Relaxed structures from a DFT study of Cl substituting for Si at the coincidence interface of tetragonal MoSi2(110) with Ti-terminated TiN(111)

They can include metastable forms and reference structures, such as a clean host or a free molecule. Learned potentials proposed many of the starting structures, and made any amorphous part.

A periodic cell (ClMo24N27Si47Ti36), relaxed in r2SCAN with the first 30 atoms held:
135
Lattice="9.0347 0 0 4.4959 7.8367 0 1.122 0.6498 23.1592" pbc="T T T"
N 4.575 0.824 18.735
N 7.619 0.826 18.731
N 10.599 6.022 18.735
N 1.582 0.815 18.808
N 3.077 3.427 18.798
N 6.093 3.426 18.796
N 9.101 3.43 18.808
N 4.576 6.045 18.796
N 7.597 6.046 18.795
Ti 10.593 7.781 19.708
Ti 4.598 2.538 19.904
Ti 7.581 2.529 19.942
Ti 9.111 5.201 19.949
Ti 12.098 5.189 19.904
Ti 7.618 7.779 19.949
Ti 13.574 7.781 19.942
Ti 10.602 2.553 20.034
Ti 6.102 5.18 20.008
Si 3.794 1.314 22.154
Si 8.425 1.292 22.162
Si 6.063 2.586 22.18
Si 10.635 5.101 22.154
Si 12.868 6.437 22.18
Si 8.304 6.455 22.191
Mo 10.596 7.782 22.228
Mo 3.839 3.869 22.322
Mo 8.341 3.868 22.303
Mo 6.079 7.775 22.303
Si 10.629 2.568 22.502
Si 6.068 5.16 22.481
Mo 3.848 1.25 1.339
Si 6.104 2.562 1.346
Si 8.351 3.869 1.346
Mo 10.607 5.18 1.339
Si 3.833 6.483 1.346
Si 8.359 6.487 1.296
Si 6.085 7.781 1.346
Si 10.593 7.78 1.291
Mo 8.347 1.246 1.379
Si 1.61 2.578 1.412
Si 3.818 3.856 1.407
Mo 6.109 5.183 1.377
Si 2.738 0.605 3.612
Si 7.238 0.604 3.617
Si 4.965 1.896 3.612
Si 9.478 1.901 3.616
Mo 2.716 3.217 3.626
Mo 7.231 3.215 3.621
Si 4.989 4.534 3.634
Si 9.495 4.536 3.612
Si 7.217 5.825 3.632
Si 11.723 5.826 3.612
Mo 4.961 7.136 3.621
Mo 9.475 7.132 3.609
Si 10.578 7.771 5.849
Mo 3.845 1.265 5.873
Mo 8.365 1.256 5.866
Si 6.112 2.577 5.896
Si 10.64 2.574 5.875
Si 3.839 3.868 5.878
Si 8.343 3.867 5.881
Mo 6.095 5.174 5.889
Mo 10.619 5.168 5.873
Si 8.363 6.487 5.902
Si 12.885 6.481 5.896
Si 6.08 7.774 5.881
Si 7.265 0.619 8.02
Si 9.475 1.899 8.09
Mo 2.73 3.226 8.12
Mo 9.442 7.113 8.092
Si 2.733 0.598 8.155
Si 4.973 1.897 8.159
Mo 7.23 3.218 8.167
Si 4.978 4.527 8.201
Si 9.487 4.535 8.155
Si 7.214 5.822 8.18
Si 11.729 5.832 8.16
Mo 4.963 7.132 8.167
Si 10.61 2.557 10.162
Mo 8.366 1.257 10.322
Mo 3.857 1.26 10.357
Mo 6.121 5.189 10.431
Mo 10.621 5.181 10.357
Si 8.307 6.456 10.432
Si 6.127 2.68 10.493
Si 3.755 3.819 10.516
Si 8.444 3.79 10.525
Si 12.983 6.443 10.494
Cl 10.711 7.848 10.486
Si 6.063 7.9 10.525
Ti 10.615 2.561 12.634
Ti 4.609 2.581 12.742
Ti 9.063 5.174 12.731
Ti 12.139 5.177 12.742
Ti 7.57 7.752 12.731
Ti 7.583 2.586 12.771
Ti 10.564 7.765 12.768
Ti 13.623 7.757 12.771
Ti 6.085 5.171 12.961
N 3.08 1.687 13.867
N 6.095 1.677 13.895
N 9.107 1.688 13.875
N 4.564 4.289 13.944
N 7.608 4.293 13.94
N 10.603 4.297 13.867
N 6.082 6.929 13.939
N 9.081 6.905 13.905
N 12.095 6.917 13.895
Ti 1.576 0.816 15.096
Ti 4.581 0.822 15.063
Ti 7.602 0.816 15.078
Ti 3.077 3.428 15.088
Ti 6.083 3.401 15.13
Ti 9.1 3.426 15.096
Ti 4.55 6.048 15.13
Ti 7.603 6.049 15.134
Ti 10.599 6.029 15.063
N 4.566 2.56 16.339
N 7.616 2.561 16.34
N 10.609 2.557 16.34
N 9.101 5.152 16.339
N 12.099 5.151 16.339
N 7.57 7.795 16.34
N 10.591 7.78 16.307
N 13.619 7.797 16.341
N 6.088 5.171 16.38
Ti 6.099 1.703 17.544
Ti 9.076 6.902 17.544
Ti 12.119 6.907 17.544
Ti 3.084 1.689 17.58
Ti 9.104 1.685 17.588
Ti 4.593 4.305 17.617
Ti 7.589 4.299 17.634
Ti 10.607 4.299 17.58
Ti 6.078 6.908 17.634

A periodic cell (ClMo24N27Si47Ti36), relaxed in r2SCAN with the first 30 atoms held:
135
Lattice="9.0347 0 0 4.4959 7.8367 0 1.122 0.6498 23.1592" pbc="T T T"
N 4.575 0.824 18.735
N 7.619 0.826 18.731
N 10.599 6.022 18.735
N 1.582 0.815 18.808
N 3.077 3.427 18.798
N 6.093 3.426 18.796
N 9.101 3.43 18.808
N 4.576 6.045 18.796
N 7.597 6.046 18.795
Ti 10.593 7.781 19.708
Ti 4.598 2.538 19.904
Ti 7.581 2.529 19.942
Ti 9.111 5.201 19.949
Ti 12.098 5.189 19.904
Ti 7.618 7.779 19.949
Ti 13.574 7.781 19.942
Ti 10.602 2.553 20.034
Ti 6.102 5.18 20.008
Si 3.794 1.314 22.154
Si 8.425 1.292 22.162
Si 6.063 2.586 22.18
Si 10.635 5.101 22.154
Si 12.868 6.437 22.18
Si 8.304 6.455 22.191
Mo 10.596 7.782 22.228
Mo 3.839 3.869 22.322
Mo 8.341 3.868 22.303
Mo 6.079 7.775 22.303
Si 10.629 2.568 22.502
Si 6.068 5.16 22.481
Mo 3.855 1.25 1.335
Si 6.111 2.561 1.346
Si 8.357 3.867 1.342
Mo 10.614 5.178 1.334
Si 3.84 6.482 1.346
Si 8.367 6.486 1.298
Si 6.093 7.781 1.34
Si 10.6 7.779 1.288
Mo 8.354 1.245 1.378
Si 1.616 2.575 1.414
Si 3.824 3.854 1.406
Mo 6.116 5.183 1.373
Si 2.752 0.603 3.608
Si 7.251 0.601 3.619
Si 4.979 1.894 3.608
Si 9.489 1.897 3.625
Mo 2.727 3.215 3.624
Mo 7.243 3.212 3.614
Si 5.002 4.53 3.633
Si 9.506 4.532 3.603
Si 7.229 5.821 3.627
Si 11.735 5.822 3.605
Mo 4.975 7.132 3.613
Mo 9.489 7.129 3.603
Mo 3.877 1.259 5.868
Mo 8.378 1.261 5.861
Si 6.141 2.576 5.89
Si 10.66 2.571 5.87
Si 3.868 3.866 5.884
Si 8.36 3.863 5.89
Mo 6.126 5.164 5.878
Mo 10.637 5.173 5.87
Si 8.381 6.483 5.864
Si 12.913 6.482 5.864
Si 6.103 7.773 5.887
Si 10.61 7.777 5.866
Si 2.755 0.6 8.13
Si 7.301 0.574 8.116
Si 5.003 1.915 8.144
Si 9.497 1.896 8.073
Mo 2.757 3.225 8.123
Si 11.768 5.815 8.076
Mo 9.496 7.122 8.123
Mo 5.036 7.158 8.057
Mo 7.263 3.21 8.17
Si 9.513 4.53 8.171
Si 4.99 4.563 8.247
Si 7.241 5.823 8.179
Si 10.602 2.562 10.159
Si 10.537 7.901 10.195
Mo 8.373 1.214 10.332
Mo 3.848 1.253 10.352
Mo 6.187 5.159 10.427
Mo 10.643 5.186 10.374
Si 6.128 7.861 10.435
Si 6.148 2.557 10.498
Si 3.783 3.742 10.523
Si 8.422 3.805 10.512
Si 8.408 6.493 10.473
Cl 12.746 6.52 10.853
Ti 10.618 2.555 12.641
Ti 9.056 5.164 12.722
Ti 7.555 7.742 12.73
Ti 10.505 7.796 12.694
Ti 4.59 2.579 12.759
Ti 7.58 2.586 12.772
Ti 12.101 5.156 12.787
Ti 13.615 7.778 12.795
Ti 6.066 5.17 12.97
N 3.069 1.683 13.879
N 6.083 1.691 13.889
N 9.101 1.686 13.876
N 7.589 4.296 13.935
N 10.587 4.295 13.879
N 6.071 6.928 13.948
N 9.063 6.901 13.891
N 12.07 6.923 13.882
N 4.553 4.281 13.958
Ti 1.565 0.814 15.101
Ti 4.578 0.82 15.058
Ti 7.577 0.816 15.069
Ti 3.065 3.429 15.098
Ti 6.074 3.402 15.141
Ti 9.089 3.427 15.097
Ti 4.552 6.042 15.134
Ti 7.595 6.053 15.134
Ti 10.578 6.051 15.064
N 4.561 2.558 16.344
N 7.609 2.562 16.343
N 10.601 2.556 16.343
N 9.093 5.153 16.341
N 12.09 5.154 16.341
N 7.566 7.794 16.343
N 10.582 7.782 16.306
N 13.61 7.798 16.341
N 6.08 5.173 16.382
Ti 6.098 1.7 17.543
Ti 9.074 6.901 17.545
Ti 12.119 6.907 17.541
Ti 3.082 1.688 17.584
Ti 9.099 1.687 17.588
Ti 4.589 4.304 17.622
Ti 7.585 4.3 17.632
Ti 10.603 4.3 17.581
Ti 6.076 6.908 17.635

A periodic cell (ClMo24N27Si47Ti36), relaxed in r2SCAN with the first 30 atoms held:
135
Lattice="9.0347 0 0 4.4959 7.8367 0 1.122 0.6498 23.1592" pbc="T T T"
N 4.575 0.824 18.735
N 7.619 0.826 18.731
N 10.599 6.022 18.735
N 1.582 0.815 18.808
N 3.077 3.427 18.798
N 6.093 3.426 18.796
N 9.101 3.43 18.808
N 4.576 6.045 18.796
N 7.597 6.046 18.795
Ti 10.593 7.781 19.708
Ti 4.598 2.538 19.904
Ti 7.581 2.529 19.942
Ti 9.111 5.201 19.949
Ti 12.098 5.189 19.904
Ti 7.618 7.779 19.949
Ti 13.574 7.781 19.942
Ti 10.602 2.553 20.034
Ti 6.102 5.18 20.008
Si 3.794 1.314 22.154
Si 8.425 1.292 22.162
Si 6.063 2.586 22.18
Si 10.635 5.101 22.154
Si 12.868 6.437 22.18
Si 8.304 6.455 22.191
Mo 10.596 7.782 22.228
Mo 3.839 3.869 22.322
Mo 8.341 3.868 22.303
Mo 6.079 7.775 22.303
Si 10.629 2.568 22.502
Si 6.068 5.16 22.481
Mo 3.837 1.243 1.334
Si 6.093 2.556 1.344
Si 8.34 3.863 1.343
Mo 10.595 5.173 1.334
Si 3.822 6.477 1.344
Si 8.35 6.481 1.294
Si 6.073 7.776 1.343
Si 10.583 7.775 1.288
Mo 8.337 1.241 1.377
Si 1.598 2.571 1.413
Si 3.805 3.849 1.403
Mo 6.098 5.177 1.375
Si 2.716 0.594 3.608
Si 7.217 0.592 3.614
Si 4.942 1.883 3.608
Si 9.455 1.889 3.622
Mo 2.692 3.204 3.619
Mo 7.207 3.203 3.618
Si 4.964 4.52 3.622
Si 9.474 4.524 3.608
Si 7.194 5.812 3.621
Si 11.7 5.813 3.608
Mo 4.938 7.121 3.618
Mo 9.456 7.122 3.599
Si 8.332 6.47 5.843
Mo 8.341 1.243 5.862
Mo 3.809 1.253 5.866
Si 6.084 2.56 5.883
Si 10.609 2.556 5.872
Si 3.806 3.849 5.877
Si 8.316 3.849 5.888
Mo 10.591 5.144 5.866
Mo 6.068 5.159 5.882
Si 12.856 6.467 5.883
Si 6.05 7.762 5.888
Si 10.558 7.76 5.864
Mo 9.478 7.134 8.023
Si 7.22 0.594 8.074
Si 4.932 1.877 8.148
Si 9.431 1.874 8.082
Mo 2.685 3.199 8.135
Si 7.168 5.796 8.105
Si 11.691 5.807 8.148
Si 2.707 0.545 8.168
Mo 7.188 3.202 8.165
Si 4.925 4.497 8.199
Si 9.428 4.539 8.168
Mo 4.928 7.105 8.166
Si 10.585 7.774 10.148
Si 10.559 2.527 10.169
Mo 8.291 1.214 10.328
Mo 3.796 1.176 10.373
Mo 5.961 5.097 10.398
Mo 10.519 5.17 10.373
Si 6.073 2.5 10.486
Si 8.37 3.678 10.528
Si 3.705 3.791 10.507
Si 12.799 6.487 10.486
Si 5.927 7.893 10.529
Cl 8.185 6.389 10.908
Ti 4.613 2.603 12.726
Ti 10.628 2.57 12.654
Ti 12.16 5.171 12.727
Ti 10.655 7.818 12.682
Ti 7.587 2.579 12.783
Ti 9.136 5.147 12.813
Ti 7.583 7.829 12.813
Ti 13.619 7.765 12.784
Ti 6.116 5.189 12.94
N 3.096 1.717 13.888
N 6.1 1.704 13.892
N 9.125 1.699 13.889
N 4.6 4.31 13.929
N 7.623 4.3 13.943
N 10.637 4.296 13.887
N 6.095 6.938 13.943
N 9.122 6.929 13.872
N 12.121 6.908 13.892
Ti 1.59 0.823 15.11
Ti 4.625 0.829 15.065
Ti 7.61 0.821 15.066
Ti 3.089 3.435 15.09
Ti 6.109 3.418 15.13
Ti 9.113 3.434 15.11
Ti 4.577 6.062 15.13
Ti 7.61 6.053 15.141
Ti 10.627 6.064 15.065
N 4.582 2.569 16.341
N 7.623 2.564 16.346
N 10.62 2.564 16.346
N 9.115 5.16 16.343
N 12.116 5.16 16.341
N 7.584 7.803 16.343
N 10.605 7.788 16.309
N 13.625 7.801 16.346
N 6.101 5.179 16.379
Ti 6.101 1.704 17.543
Ti 9.076 6.902 17.544
Ti 12.121 6.909 17.543
Ti 3.09 1.692 17.582
Ti 9.109 1.688 17.593
Ti 4.599 4.309 17.615
Ti 7.593 4.302 17.637
Ti 10.613 4.303 17.582
Ti 6.082 6.91 17.637

A periodic cell (ClMo24N27Si47Ti36), relaxed in r2SCAN with the first 30 atoms held:
135
Lattice="9.0347 0 0 4.4959 7.8367 0 1.122 0.6498 23.1592" pbc="T T T"
N 4.575 0.824 18.735
N 7.619 0.826 18.731
N 10.599 6.022 18.735
N 1.582 0.815 18.808
N 3.077 3.427 18.798
N 6.093 3.426 18.796
N 9.101 3.43 18.808
N 4.576 6.045 18.796
N 7.597 6.046 18.795
Ti 10.593 7.781 19.708
Ti 4.598 2.538 19.904
Ti 7.581 2.529 19.942
Ti 9.111 5.201 19.949
Ti 12.098 5.189 19.904
Ti 7.618 7.779 19.949
Ti 13.574 7.781 19.942
Ti 10.602 2.553 20.034
Ti 6.102 5.18 20.008
Si 3.794 1.314 22.154
Si 8.425 1.292 22.162
Si 6.063 2.586 22.18
Si 10.635 5.101 22.154
Si 12.868 6.437 22.18
Si 8.304 6.455 22.191
Mo 10.596 7.782 22.228
Mo 3.839 3.869 22.322
Mo 8.341 3.868 22.303
Mo 6.079 7.775 22.303
Si 10.629 2.568 22.502
Si 6.068 5.16 22.481
Mo 3.858 1.256 1.334
Si 6.114 2.568 1.345
Si 8.362 3.875 1.341
Mo 10.617 5.185 1.334
Si 3.843 6.489 1.345
Si 8.371 6.493 1.295
Si 6.095 7.789 1.342
Si 10.603 7.786 1.288
Mo 8.356 1.252 1.378
Si 1.618 2.582 1.41
Si 3.827 3.862 1.404
Mo 6.12 5.19 1.372
Si 2.758 0.618 3.61
Si 7.256 0.615 3.618
Si 4.984 1.907 3.606
Si 9.494 1.911 3.62
Mo 2.733 3.228 3.617
Mo 7.25 3.229 3.616
Si 5.009 4.546 3.627
Si 9.516 4.548 3.61
Si 7.24 5.838 3.613
Si 11.742 5.837 3.606
Mo 4.982 7.146 3.616
Mo 9.497 7.146 3.598
Mo 3.886 1.263 5.864
Mo 8.386 1.269 5.859
Si 6.142 2.589 5.889
Si 10.664 2.588 5.872
Si 3.867 3.885 5.851
Si 8.372 3.885 5.879
Mo 6.128 5.194 5.88
Mo 10.637 5.206 5.864
Si 8.393 6.505 5.867
Si 12.91 6.503 5.889
Si 6.109 7.792 5.879
Si 10.613 7.792 5.861
Mo 2.716 3.218 8.02
Si 2.768 0.637 8.148
Si 7.295 0.637 8.087
Si 9.508 1.919 8.068
Si 9.538 4.547 8.148
Si 5.027 4.556 8.114
Mo 9.511 7.153 8.138
Si 4.992 1.97 8.167
Mo 7.271 3.246 8.158
Si 11.801 5.813 8.168
Si 7.27 5.855 8.19
Mo 5.007 7.154 8.159
Si 10.645 2.577 10.129
Si 10.674 7.827 10.195
Mo 8.423 1.291 10.329
Mo 3.914 1.333 10.376
Mo 10.712 5.194 10.377
Mo 6.234 5.254 10.384
Si 6.264 2.511 10.485
Si 8.459 3.844 10.514
Si 8.465 6.548 10.481
Si 12.903 6.648 10.486
Si 6.117 7.887 10.514
Cl 3.978 3.95 10.922
Ti 10.545 2.521 12.661
Ti 9.047 5.178 12.731
Ti 7.565 7.736 12.731
Ti 10.536 7.748 12.678
Ti 4.577 2.508 12.812
Ti 7.59 2.585 12.781
Ti 12.06 5.187 12.812
Ti 13.626 7.763 12.781
Ti 6.049 5.15 12.934
N 3.049 1.663 13.89
N 6.087 1.669 13.889
N 9.086 1.676 13.887
N 4.537 4.273 13.932
N 7.582 4.29 13.939
N 10.567 4.282 13.889
N 6.067 6.907 13.94
N 9.063 6.895 13.903
N 12.084 6.915 13.89
Ti 1.564 0.809 15.104
Ti 4.578 0.793 15.069
Ti 7.584 0.805 15.062
Ti 3.057 3.417 15.096
Ti 6.064 3.409 15.142
Ti 9.087 3.419 15.105
Ti 4.548 6.027 15.142
Ti 7.582 6.037 15.116
Ti 10.573 6.041 15.07
N 10.595 2.549 16.347
N 4.557 2.551 16.343
N 7.604 2.555 16.343
N 12.088 5.148 16.343
N 9.089 5.152 16.344
N 7.564 7.784 16.344
N 10.582 7.775 16.308
N 13.607 7.789 16.343
N 6.077 5.165 16.38
Ti 6.095 1.701 17.543
Ti 12.115 6.905 17.543
Ti 3.08 1.688 17.585
Ti 9.099 1.683 17.592
Ti 4.586 4.301 17.621
Ti 7.582 4.298 17.631
Ti 10.605 4.296 17.586
Ti 6.074 6.902 17.631
Ti 9.068 6.897 17.551

A periodic cell (ClMo24N27Si47Ti36), relaxed in r2SCAN with the first 30 atoms held:
135
Lattice="9.0347 0 0 4.4959 7.8367 0 1.122 0.6498 23.1592" pbc="T T T"
N 4.575 0.824 18.735
N 7.619 0.826 18.731
N 10.599 6.022 18.735
N 1.582 0.815 18.808
N 3.077 3.427 18.798
N 6.093 3.426 18.796
N 9.101 3.43 18.808
N 4.576 6.045 18.796
N 7.597 6.046 18.795
Ti 10.593 7.781 19.708
Ti 4.598 2.538 19.904
Ti 7.581 2.529 19.942
Ti 9.111 5.201 19.949
Ti 12.098 5.189 19.904
Ti 7.618 7.779 19.949
Ti 13.574 7.781 19.942
Ti 10.602 2.553 20.034
Ti 6.102 5.18 20.008
Si 3.794 1.314 22.154
Si 8.425 1.292 22.162
Si 6.063 2.586 22.18
Si 10.635 5.101 22.154
Si 12.868 6.437 22.18
Si 8.304 6.455 22.191
Mo 10.596 7.782 22.228
Mo 3.839 3.869 22.322
Mo 8.341 3.868 22.303
Mo 6.079 7.775 22.303
Si 10.629 2.568 22.502
Si 6.068 5.16 22.481
Mo 3.842 1.233 1.334
Si 6.099 2.546 1.343
Si 8.345 3.852 1.345
Mo 10.6 5.162 1.335
Si 3.827 6.466 1.342
Si 8.355 6.47 1.295
Si 6.079 7.765 1.345
Si 10.588 7.763 1.292
Mo 8.341 1.23 1.376
Si 1.603 2.56 1.414
Si 3.812 3.839 1.406
Mo 6.104 5.167 1.376
Si 2.727 0.573 3.608
Si 7.227 0.571 3.618
Si 4.956 1.864 3.603
Si 9.465 1.867 3.624
Mo 2.705 3.183 3.623
Mo 7.22 3.181 3.615
Si 4.978 4.5 3.634
Si 9.482 4.502 3.61
Si 7.206 5.791 3.628
Si 11.711 5.792 3.607
Mo 4.948 7.101 3.613
Mo 9.466 7.101 3.604
Mo 3.83 1.209 5.872
Mo 8.346 1.215 5.862
Si 6.101 2.529 5.891
Si 10.616 2.523 5.876
Si 3.824 3.82 5.874
Si 8.321 3.815 5.888
Mo 6.087 5.12 5.878
Mo 10.592 5.122 5.867
Si 8.339 6.432 5.874
Si 12.868 6.435 5.888
Si 6.061 7.722 5.865
Si 10.568 7.727 5.859
Si 2.712 0.534 8.091
Si 7.236 0.557 8.082
Si 9.473 1.799 8.107
Mo 2.709 3.162 8.12
Si 9.459 4.472 8.14
Si 11.719 5.767 8.128
Mo 4.902 7.046 8.068
Mo 9.444 7.065 8.123
Si 4.949 1.85 8.167
Mo 7.215 3.149 8.163
Si 4.958 4.465 8.185
Si 7.165 5.793 8.251
Si 10.531 2.68 10.154
Si 10.605 7.754 10.178
Mo 8.374 1.19 10.333
Mo 3.824 1.196 10.372
Mo 6.059 5.006 10.436
Mo 10.602 5.166 10.355
Si 12.832 6.431 10.403
Si 6.108 2.455 10.484
Si 3.751 3.776 10.505
Si 8.353 3.782 10.527
Si 8.407 6.411 10.481
Cl 6.082 8.016 10.939
Ti 4.623 2.607 12.729
Ti 10.64 2.659 12.655
Ti 12.166 5.187 12.729
Ti 10.59 7.815 12.66
Ti 7.587 2.6 12.77
Ti 9.089 5.182 12.753
Ti 7.638 7.807 12.802
Ti 13.582 7.798 12.82
Ti 6.102 5.201 12.97
N 3.089 1.726 13.884
N 6.1 1.717 13.896
N 9.127 1.725 13.883
N 4.581 4.313 13.947
N 7.621 4.313 13.945
N 10.62 4.331 13.875
N 9.117 6.923 13.893
N 12.1 6.926 13.882
N 6.096 6.97 13.922
Ti 10.616 6.064 15.046
Ti 1.583 0.834 15.107
Ti 4.611 0.84 15.057
Ti 7.599 0.837 15.062
Ti 3.09 3.448 15.095
Ti 6.096 3.439 15.126
Ti 9.104 3.442 15.11
Ti 4.578 6.071 15.139
Ti 7.606 6.069 15.143
N 4.577 2.573 16.342
N 7.62 2.573 16.344
N 10.617 2.573 16.346
N 9.11 5.169 16.342
N 12.108 5.168 16.34
N 7.582 7.812 16.343
N 10.599 7.793 16.304
N 13.62 7.813 16.344
N 6.095 5.185 16.382
Ti 6.103 1.711 17.544
Ti 9.077 6.906 17.544
Ti 12.124 6.913 17.541
Ti 3.086 1.694 17.584
Ti 9.109 1.69 17.593
Ti 4.596 4.312 17.616
Ti 7.59 4.306 17.634
Ti 10.611 4.307 17.583
Ti 6.082 6.914 17.634

A periodic cell (ClMo24N27Si47Ti36), relaxed in r2SCAN with the first 30 atoms held:
135
Lattice="9.0347 0 0 4.4959 7.8367 0 1.122 0.6498 23.1592" pbc="T T T"
N 4.575 0.824 18.735
N 7.619 0.826 18.731
N 10.599 6.022 18.735
N 1.582 0.815 18.808
N 3.077 3.427 18.798
N 6.093 3.426 18.796
N 9.101 3.43 18.808
N 4.576 6.045 18.796
N 7.597 6.046 18.795
Ti 10.593 7.781 19.708
Ti 4.598 2.538 19.904
Ti 7.581 2.529 19.942
Ti 9.111 5.201 19.949
Ti 12.098 5.189 19.904
Ti 7.618 7.779 19.949
Ti 13.574 7.781 19.942
Ti 10.602 2.553 20.034
Ti 6.102 5.18 20.008
Si 3.794 1.314 22.154
Si 8.425 1.292 22.162
Si 6.063 2.586 22.18
Si 10.635 5.101 22.154
Si 12.868 6.437 22.18
Si 8.304 6.455 22.191
Mo 10.596 7.782 22.228
Mo 3.839 3.869 22.322
Mo 8.341 3.868 22.303
Mo 6.079 7.775 22.303
Si 10.629 2.568 22.502
Si 6.068 5.16 22.481
Mo 3.839 1.246 1.337
Si 6.096 2.558 1.346
Si 8.343 3.865 1.344
Mo 10.598 5.174 1.337
Si 3.825 6.478 1.346
Si 8.352 6.482 1.296
Si 6.077 7.777 1.344
Si 10.584 7.775 1.288
Mo 8.338 1.242 1.377
Si 1.601 2.572 1.415
Si 3.809 3.852 1.405
Mo 6.101 5.179 1.377
Si 2.72 0.597 3.612
Si 7.219 0.594 3.609
Si 4.947 1.888 3.608
Si 9.459 1.892 3.623
Mo 2.7 3.209 3.626
Mo 7.213 3.205 3.619
Si 4.971 4.525 3.636
Si 9.478 4.527 3.612
Si 7.2 5.816 3.626
Si 11.706 5.817 3.608
Mo 4.942 7.126 3.619
Mo 9.459 7.124 3.604
Mo 3.829 1.24 5.87
Mo 8.341 1.245 5.864
Si 6.091 2.565 5.878
Si 10.622 2.566 5.859
Si 3.812 3.855 5.91
Si 8.322 3.859 5.892
Mo 6.08 5.169 5.883
Mo 10.587 5.171 5.87
Si 8.338 6.476 5.865
Si 12.862 6.473 5.878
Si 6.06 7.764 5.892
Si 10.562 7.764 5.864
Si 9.437 1.881 8.021
Si 7.225 0.6 8.099
Si 4.94 1.9 8.149
Mo 2.727 3.227 8.088
Si 11.712 5.807 8.149
Mo 9.436 7.113 8.119
Si 2.695 0.607 8.159
Mo 7.202 3.209 8.162
Si 4.95 4.516 8.176
Si 9.473 4.504 8.159
Si 7.189 5.812 8.183
Mo 4.938 7.119 8.162
Si 10.584 7.778 10.186
Mo 8.311 1.229 10.323
Mo 3.819 1.232 10.355
Si 3.838 3.871 10.436
Mo 6.039 5.146 10.421
Mo 10.574 5.167 10.356
Si 6.099 2.472 10.494
Cl 10.483 2.488 10.492
Si 8.232 3.888 10.489
Si 8.367 6.495 10.481
Si 12.784 6.529 10.495
Si 6.039 7.675 10.489
Ti 4.616 2.604 12.733
Ti 9.082 5.171 12.743
Ti 12.16 5.175 12.734
Ti 7.574 7.772 12.743
Ti 10.595 7.784 12.671
Ti 7.595 2.585 12.763
Ti 10.657 2.587 12.764
Ti 13.627 7.77 12.763
Ti 6.104 5.184 12.951
N 3.096 1.693 13.894
N 6.104 1.697 13.883
N 9.13 1.702 13.883
N 4.586 4.302 13.944
N 7.619 4.301 13.941
N 10.615 4.31 13.893
N 6.094 6.937 13.941
N 9.098 6.916 13.881
N 12.115 6.917 13.884
Ti 4.605 0.824 15.047
Ti 10.612 6.05 15.047
Ti 1.584 0.815 15.113
Ti 7.61 0.822 15.058
Ti 3.102 3.443 15.107
Ti 6.099 3.421 15.127
Ti 9.103 3.435 15.112
Ti 4.574 6.053 15.127
Ti 7.615 6.057 15.132
N 4.58 2.563 16.34
N 7.62 2.561 16.343
N 9.111 5.163 16.341
N 12.109 5.163 16.34
N 7.584 7.798 16.341
N 10.6 7.785 16.297
N 13.62 7.8 16.343
N 10.617 2.563 16.353
N 6.096 5.177 16.379
Ti 6.103 1.706 17.541
Ti 9.08 6.904 17.542
Ti 12.124 6.91 17.541
Ti 3.089 1.689 17.585
Ti 9.107 1.687 17.594
Ti 4.596 4.308 17.619
Ti 7.591 4.302 17.633
Ti 10.61 4.304 17.584
Ti 6.082 6.909 17.633
